Relaxed structures from a DFT study of F on O's site in a stack of orthorhombic Hf0.5Zr0.5O2 between W(001) electrodes with 6.0 more O per nm²

They can include metastable forms and reference structures, such as a clean host or a free molecule. Learned potentials proposed many of the starting structures, and made any amorphous part.

A periodic cell (FHf30O135W78Zr30), relaxed in r2SCAN:
274
Lattice="11.3919 0 0 0.3881 11.6729 0 0.3466 0.543 26.3883" pbc="T T T"
W 9.305 5.001 0.01
W 6.727 6.925 0.04
W 4.099 8.773 0.043
W 8.518 9.502 0.031
W 9.958 0.461 0.134
W 3 1.574 0.1
W 0.457 3.25 0.073
W 2.32 5.979 0.07
W 7.061 4.625 1.533
W 6.309 9.191 1.542
W 7.749 0.133 1.574
W 0.762 0.987 1.564
W 5.202 2.033 1.566
W 9.586 2.75 1.59
W 2.65 3.803 1.578
W 11.438 5.471 1.598
W 4.486 6.519 1.574
W 8.928 7.261 1.569
W 1.922 8.255 1.554
W 10.712 9.922 1.562
W 3.766 11.005 1.571
W 4.849 4.218 3.149
W 6.696 6.897 3.147
W 9.965 0.571 3.198
W 3.006 1.526 3.176
W 7.403 2.393 3.176
W 0.424 3.27 3.187
W 9.242 5.063 3.163
W 2.267 5.997 3.175
W 11.094 7.76 3.165
W 4.123 8.713 3.163
W 8.53 9.571 3.171
W 1.545 10.475 3.162
W 5.958 11.405 3.159
W 4.475 6.446 4.644
W 7.764 0.154 4.737
W 0.794 1.053 4.693
W 5.214 1.957 4.72
W 9.604 2.837 4.718
W 2.638 3.749 4.668
W 7.04 4.633 4.688
W 11.434 5.53 4.713
W 8.876 7.339 4.689
W 1.903 8.236 4.669
W 6.324 9.142 4.67
W 10.727 10.035 4.692
W 3.766 10.942 4.663
W 9.99 0.693 6.314
W 3.033 1.47 6.295
W 7.385 2.375 6.348
W 0.45 3.341 6.335
W 4.83 4.202 6.311
W 9.216 5.08 6.277
W 2.26 5.986 6.277
W 6.649 6.862 6.262
W 11.056 7.802 6.262
W 4.104 8.693 6.306
W 8.562 9.652 6.34
W 1.585 10.464 6.268
W 5.941 11.309 6.32
W 4.44 6.493 7.64
W 2.659 3.721 7.686
W 6.326 9.071 7.73
W 10.827 10.145 7.741
W 0.829 0.994 7.771
W 8.755 7.267 7.816
W 1.719 8.044 7.793
W 3.707 10.921 7.759
W 7.836 0.293 7.948
W 5.282 1.856 7.914
W 9.682 3.02 7.89
W 7.087 4.664 7.881
W 11.304 5.777 7.929
O 6.351 0.845 9.292
O 8.38 3.836 9.339
O 9.869 6.391 9.275
O 11.866 11.444 9.328
O 1.713 1.865 9.483
O 2.748 4.341 9.499
O 10.6 9.096 9.454
O 5.579 9.272 9.526
O 4.305 6.715 9.566
O 7.82 7.777 9.62
O 8.894 0.826 9.668
O 3.397 10.587 9.716
O 4.787 2.759 9.825
O 10.655 2.957 9.812
O 6.329 5.159 9.764
O 1.775 8.159 9.81
O 0.597 5.54 9.925
F 8.29 10.339 10.198
Zr 3.682 8.509 10.414
Zr 8.137 5.842 10.458
Zr 1.073 3.662 10.579
Zr 4.428 4.865 10.579
Zr 11.322 7.401 10.557
Zr 10.332 10.802 10.598
Zr 1.761 0.224 10.666
Zr 8.914 2.447 10.872
Zr 5.296 1.243 11.048
Zr 6.976 9.004 11.038
O 7.133 1.827 11.873
O 8.248 4.285 11.937
O 9.783 6.457 11.883
O 3.66 6.599 11.9
O 10.621 9.027 11.945
O 6.24 11.061 11.872
O 0.667 11.167 11.896
O 3.431 0.47 12.044
O 1.248 1.909 12.001
O 2.871 4.061 11.95
O 5.154 8.7 11.969
O 7.265 7.177 12.152
O 2.802 9.562 12.225
O 9.672 11.901 12.337
O 5.582 4.974 12.419
O 1.062 7.324 12.441
O 0.455 4.612 12.468
O 10.045 2.66 12.576
O 4.898 2.415 12.708
O 8.092 9.605 12.699
Hf 2.132 5.718 13.135
Hf 4.554 10.372 13.138
Hf 2.92 2.372 13.243
Hf 9.96 4.673 13.205
Hf 5.333 6.907 13.163
Hf 9.18 7.988 13.237
Hf 0.966 9.294 13.165
Hf 7.847 11.624 13.216
Hf 11.102 1.05 13.27
Hf 6.638 3.448 13.252
O 7.265 1.68 14.43
O 5.178 8.689 14.419
O 0.676 10.989 14.427
O 6.06 11.196 14.413
O 1.225 1.819 14.519
O 2.764 4.006 14.512
O 8.159 4.194 14.48
O 9.68 6.32 14.471
O 3.655 6.494 14.454
O 10.595 8.807 14.482
O 3.39 10.451 14.837
O 6.101 6.065 14.925
O 1.651 8.405 14.937
O 9.969 1.087 15.013
O 3.658 1.381 14.959
O 10.593 3.758 15.016
O 1.017 5.764 14.964
O 7.922 8.058 14.964
O 8.521 10.791 15.013
O 5.542 3.458 15.068
Zr 5.546 1.408 15.727
Zr 3.515 8.391 15.738
Zr 6.834 9.622 15.707
Zr 8.889 2.642 15.759
Zr 1.06 3.757 15.805
Zr 4.391 4.968 15.791
Zr 7.958 6.065 15.766
Zr 11.351 7.273 15.78
Zr 10.411 10.732 15.778
Zr 2.387 11.951 15.799
O 7.354 1.889 17.006
O 8.249 4.397 17.031
O 9.779 6.58 17.023
O 3.778 6.752 17.043
O 5.314 8.909 16.994
O 10.709 9.066 17.022
O 0.817 11.266 16.995
O 6.2 11.397 16.982
O 1.367 2.087 17.08
O 2.885 4.258 17.106
O 2.864 9.468 17.426
O 3.157 0.365 17.538
O 4.909 2.393 17.516
O 10.072 2.705 17.518
O 0.432 4.781 17.529
O 5.598 5.042 17.514
O 7.337 7.074 17.525
O 1.133 7.359 17.518
O 8.022 9.693 17.475
O 9.798 11.741 17.541
Hf 7.886 11.703 18.246
Hf 11.14 1.143 18.296
Hf 6.64 3.454 18.266
Hf 9.924 4.72 18.293
Hf 5.453 7.034 18.319
Hf 9.052 8.128 18.281
Hf 0.992 9.39 18.258
Hf 4.614 10.446 18.273
Hf 3.036 2.392 18.352
Hf 2.148 5.791 18.37
O 7.257 1.705 19.545
O 5.143 8.701 19.549
O 10.58 8.873 19.539
O 0.694 11.037 19.507
O 6.122 11.18 19.526
O 1.248 1.823 19.641
O 8.158 4.185 19.562
O 9.641 6.383 19.568
O 3.681 6.475 19.626
O 2.693 4.004 19.685
O 9.973 1.156 20.013
O 5.453 3.477 19.962
O 10.633 3.783 19.998
O 6.118 6.101 20.045
O 7.897 8.152 20.02
O 1.662 8.423 19.956
O 3.421 10.454 20
O 8.549 10.778 19.989
O 3.72 1.4 20.05
O 0.98 5.8 20.09
Zr 5.604 1.42 20.801
Zr 8.926 2.683 20.843
Zr 11.311 7.366 20.82
Zr 10.399 10.792 20.769
Zr 4.43 4.93 20.922
Zr 7.951 6.139 20.875
Zr 3.473 8.452 20.866
Zr 6.876 9.684 20.882
Zr 2.435 11.975 20.856
Zr 1.001 3.776 20.999
O 0.834 11.235 22.031
O 8.272 4.467 22.137
O 5.315 8.99 22.131
O 10.697 9.177 22.115
O 6.244 11.476 22.096
O 7.419 1.964 22.186
O 9.82 6.651 22.151
O 3.77 6.817 22.234
O 1.427 2.084 22.297
O 2.914 4.316 22.339
O 4.987 2.6 22.398
O 10.326 2.91 22.407
O 1.231 7.586 22.43
O 5.754 5.164 22.496
O 2.871 9.559 22.541
O 8.151 9.845 22.535
O 9.825 11.991 22.458
O 0.486 5.007 22.632
O 7.373 7.291 22.566
O 3.655 12.103 22.578
Hf 11.11 1.161 23.222
Hf 0.966 9.557 23.323
Hf 3.248 2.381 23.381
Hf 6.669 3.534 23.39
Hf 9.938 4.823 23.371
Hf 2.141 6.056 23.353
Hf 5.524 7.097 23.378
Hf 9.137 8.232 23.437
Hf 4.63 10.485 23.43
Hf 7.92 11.798 23.403
O 9.331 6.39 24.639
O 10.831 8.781 24.611
O 6.266 11.045 24.599
O 0.952 11.31 24.562
O 5.169 3.806 24.737
O 8.3 3.888 24.68
O 5.019 8.629 24.662
O 3.656 5.971 24.82
O 4.132 1.311 24.92
O 6.979 1.683 24.851
O 10.283 1.839 24.868
O 9.13 11.078 24.863
O 2.087 3.005 25.001
O 6.335 6.238 25.031
O 1.459 7.251 24.999
O 11.027 4.571 25.092
O 7.977 8.656 25.078
O 3.272 10.322 25.056
W 5.2 4.892 26.293
W 6.261 12.069 26.291
W 7.758 2.925 26.369
W 11.552 8.199 26.384
W 1.898 10.954 26.377
